Relaxed structures: P42/nmc HgI2(001) on I-42d CdSnAs2(100)

4 cells of HgI2(001) on 1 of CdSnAs2(100), with [110] along [010]; the film is strained by −1.7% and −3.7% in the plane and +3.5% along its normal. The learned potential PET-MAD placed the film on the substrate, for up to three pairs of terminations. DFT then relaxed up to 6 Å on each side of the interface, with the rest of the substrate held and the rest of the film rigid, and the same atoms of each slab alone.

The interface (32 As, 16 Cd, 16 Hg, 32 I and 16 Sn atoms), relaxed in r2SCAN+rVV10:
112
Lattice="6.1211 0 0 0 11.989 0 0 0 61.44" pbc="T T F"
As 5.055 0.548 6.502
As 0.711 10.831 6.625
Sn 5.608 8.914 8.128
Sn 2.974 11.752 8.087
Cd 5.687 2.386 8.271
Cd 3.647 6.797 8.486
As 1.674 1.538 9.549
As 4.612 4.514 9.5
As 1.381 7.628 9.512
As 4.464 10.509 9.849
Cd 0.074 0.067 11.108
Sn 3.084 3.046 11.116
Sn 0.055 5.991 11.082
Cd 2.955 8.915 11.208
As 1.53 4.496 12.625
As 4.563 1.499 12.653
As 4.618 7.493 12.653
As 1.53 10.49 12.68
Sn 3.061 0 14.183
Cd 0 2.997 14.183
Cd 3.061 5.995 14.183
Sn 0 8.992 14.183
As 1.558 1.499 15.713
As 4.591 4.496 15.741
As 1.503 7.493 15.713
As 4.591 10.49 15.686
Cd 0 0 17.244
Sn 3.061 2.997 17.244
Sn 0 5.995 17.244
Cd 3.061 8.992 17.244
As 1.53 4.496 18.746
As 4.563 1.499 18.774
As 4.618 7.493 18.774
As 1.53 10.49 18.801
Sn 3.061 0 20.304
Cd 0 2.997 20.304
Cd 3.061 5.995 20.304
Sn 0 8.992 20.304
As 1.558 1.499 21.834
As 1.503 7.493 21.834
As 4.591 10.49 21.807
As 4.591 4.496 21.862
Cd 0 0 23.365
Sn 3.061 2.997 23.365
Sn 0 5.995 23.365
Cd 3.061 8.992 23.365
As 4.563 1.499 24.895
As 1.53 4.496 24.867
As 4.618 7.493 24.895
As 1.53 10.49 24.922
Cd 0.069 2.933 26.39
Cd 3.11 5.96 26.426
Sn 6.08 9.037 26.4
Sn 2.984 0.048 26.459
As 1.494 7.524 27.843
As 4.745 4.487 27.924
As 4.63 10.607 27.947
As 1.68 1.675 28.084
Cd 3.177 8.92 29.298
Cd 5.977 0.413 29.466
Sn 0.271 5.851 29.451
Sn 3.797 2.635 29.581
As 4.25 6.865 30.695
As 2.558 4.985 30.808
I 1.389 8.646 31.632
I 4.955 11.181 31.766
I 5.425 3.742 32.342
I 2.083 1.315 32.441
Hg 4.567 7.463 33.157
Hg 1.936 5.092 33.322
Hg 1.381 10.781 33.678
Hg 4.329 1.797 34.176
I 3.353 9.348 35.107
I 0.233 6.661 35.165
I 6.054 0.347 35.713
I 2.911 3.788 35.663
I 2.983 0.566 38.355
I 6.044 3.563 38.355
I 2.983 6.56 38.355
I 6.044 9.557 38.355
Hg 1.45 2.063 40.187
Hg 4.511 5.061 40.187
Hg 1.45 8.058 40.187
Hg 4.511 11.055 40.187
I 6.039 0.567 42.018
I 2.978 3.564 42.018
I 6.039 6.561 42.018
I 2.978 9.559 42.018
I 2.984 0.569 44.861
I 6.044 3.566 44.861
I 2.984 6.564 44.861
I 6.044 9.561 44.861
Hg 4.529 2.052 46.691
Hg 1.468 5.049 46.691
Hg 4.529 8.047 46.691
Hg 1.468 11.044 46.691
I 6.056 0.562 48.523
I 2.995 3.56 48.523
I 6.056 6.557 48.523
I 2.995 9.554 48.523
I 2.985 0.563 51.281
I 6.046 3.56 51.281
I 2.985 6.557 51.281
I 6.046 9.554 51.281
Hg 1.454 2.061 53.11
Hg 4.514 5.058 53.11
Hg 1.454 8.055 53.11
Hg 4.514 11.053 53.11
I 6.042 0.565 54.942
I 2.982 3.562 54.942
I 6.042 6.559 54.942
I 2.982 9.557 54.942

The strained slab of P42/nmc HgI2(001) alone (16 Hg and 32 I atoms), relaxed in r2SCAN+rVV10:
48
Lattice="6.1211 0 0 0 11.989 0 0 0 38.4" pbc="T T F"
I 3.021 0.642 7.702
I 6.083 3.64 7.698
I 3.017 6.637 7.697
I 6.083 9.64 7.7
Hg 4.541 2.211 9.531
Hg 1.481 5.208 9.532
Hg 4.54 8.204 9.524
Hg 1.482 11.206 9.537
I 5.96 0.583 11.357
I 2.904 3.576 11.355
I 5.961 6.576 11.353
I 2.903 9.566 11.354
I 2.918 0.599 14.116
I 5.978 3.597 14.116
I 2.918 6.594 14.116
I 5.978 9.591 14.116
Hg 1.385 2.097 15.948
Hg 4.445 5.094 15.948
Hg 1.385 8.092 15.948
Hg 4.445 11.089 15.948
I 5.974 0.601 17.779
I 2.913 3.598 17.779
I 5.974 6.595 17.779
I 2.913 9.592 17.779
I 2.919 0.603 20.622
I 5.979 3.6 20.622
I 2.919 6.597 20.622
I 5.979 9.595 20.622
Hg 4.463 2.086 22.452
Hg 1.403 5.083 22.452
Hg 4.463 8.08 22.452
Hg 1.403 11.078 22.452
I 5.99 0.596 24.284
I 2.93 3.594 24.284
I 5.99 6.591 24.284
I 2.93 9.588 24.284
I 2.92 0.597 27.042
I 5.98 3.594 27.042
I 2.92 6.591 27.042
I 5.98 9.588 27.042
Hg 1.389 2.095 28.871
Hg 4.449 5.092 28.871
Hg 1.389 8.089 28.871
Hg 4.449 11.086 28.871
I 5.977 0.599 30.703
I 2.916 3.596 30.703
I 5.977 6.593 30.703
I 2.916 9.591 30.703
